Relaxed structures: GaP0.6875Sb0.3125/AlP on GaAs(110)

Each layer is strained to the substrate's lattice, and an alloy is one quasirandom cell.

A superlattice of the two layers (Al32Ga32P54Sb10), relaxed in r2SCAN:
128
Lattice="7.9917 0 0 0 11.302 0 0 0 31.1401" pbc="T T T"
Ga 3.994 5.589 0.946
Ga 0.127 0.095 1.011
P 2 4.242 0.998
P 5.992 4.244 1.003
Ga 0.002 5.596 1.021
P 2 9.904 1.008
Sb 5.998 9.895 0.989
Ga 3.878 0.095 1.095
Ga 2.008 8.348 2.839
P 0.024 1.577 2.86
P 3.969 6.947 2.864
Ga 5.979 8.213 2.944
P 3.973 1.552 3.003
Ga 1.998 2.912 2.982
Ga 5.994 2.887 2.961
P 0.023 6.958 2.976
Ga 7.989 0.179 4.711
Ga 3.979 5.567 4.777
P 2.006 4.264 4.938
P 5.991 4.266 4.937
Sb 1.999 9.913 4.916
Sb 5.984 9.905 4.906
Ga 3.987 0.265 5.004
Ga 0.03 5.63 4.975
Sb 0.012 1.5 6.937
Sb 3.987 7.015 6.94
P 3.966 1.56 7.006
Ga 2.104 3.011 6.967
Ga 5.874 2.98 6.98
P 0.047 6.976 6.996
Ga 6.171 8.39 6.978
Ga 1.865 8.514 7.097
Ga 3.873 0.137 8.968
P 2.001 4.264 8.991
P 5.992 4.265 8.98
Ga 0.003 5.605 8.966
P 2.001 9.91 9.015
Sb 5.99 9.902 9.046
Ga 0.132 0.044 9.099
Ga 3.996 5.536 9.059
Ga 2.015 8.352 10.84
P 0.027 1.571 10.884
P 3.971 1.55 10.92
Ga 6.002 2.867 10.903
P 0.022 6.969 10.928
P 3.963 6.955 10.911
Ga 1.992 2.907 10.951
Ga 5.968 8.21 10.997
Ga 7.988 0.181 12.732
Ga 3.983 5.567 12.802
Ga 3.993 0.258 12.92
P 2.001 4.26 12.924
P 5.987 4.26 12.878
Ga 0.011 5.638 12.93
Sb 1.998 9.912 12.911
Sb 5.991 9.904 12.959
P 3.998 1.519 14.937
Ga 2.114 2.968 14.935
Ga 5.875 2.983 14.914
Sb 7.986 1.479 14.955
P 0.001 6.997 14.958
Sb 4.006 7.008 14.968
Ga 1.864 8.469 15.072
Ga 6.142 8.479 15.112
Al 3.997 0.003 16.85
P 5.996 4.243 16.942
Al 0.001 5.615 16.905
P 1.995 4.242 16.95
P 2.003 9.895 16.963
P 5.987 9.899 16.993
Al 3.995 5.528 17.102
Al -0.001 11.2 17.057
P 3.995 1.401 18.793
Al 1.991 2.768 18.819
Al 6 2.768 18.815
P 0 7.071 18.806
Al 2.005 8.439 18.85
P 0.001 1.403 18.886
P 3.994 7.071 18.898
Al 5.985 8.437 18.862
P 1.997 4.23 20.716
P 5.993 4.23 20.716
Al 0 5.613 20.71
P 1.997 9.888 20.745
P 5.992 9.89 20.744
Al 3.995 11.265 20.715
Al 3.994 5.607 20.764
Al 7.991 11.26 20.77
P -0.001 1.416 22.65
P 3.993 1.414 22.618
Al 1.995 2.792 22.623
Al 5.993 2.792 22.627
P 7.991 7.055 22.619
Al 1.998 8.436 22.638
Al 5.991 8.433 22.626
P 3.994 7.057 22.651
P 1.997 4.232 24.526
P 5.992 4.234 24.533
Al -0.001 5.613 24.527
Al 3.993 5.61 24.539
P 1.996 9.888 24.532
P 5.993 9.892 24.503
Al 3.995 11.268 24.526
Al 7.99 11.266 24.536
P 3.997 1.406 26.438
P 7.988 1.409 26.432
Al 1.996 2.778 26.421
Al 5.993 2.79 26.438
P 3.997 7.065 26.424
P 7.988 7.062 26.428
Al 1.997 8.44 26.428
Al 5.992 8.445 26.386
P 1.998 4.234 28.305
P 5.993 4.235 28.343
Al 0.011 5.603 28.326
Al 3.984 5.601 28.306
P 1.997 9.893 28.326
P 5.993 9.89 28.267
Al 0.002 11.266 28.329
Al 3.992 11.269 28.353
Al 5.994 8.33 30.057
P 0.022 1.445 30.201
Al 1.997 2.82 30.219
P 0.027 7.035 30.232
P 3.968 7.039 30.19
Al 1.999 8.465 30.228
P 3.972 1.44 30.254
Al 5.994 2.789 30.254
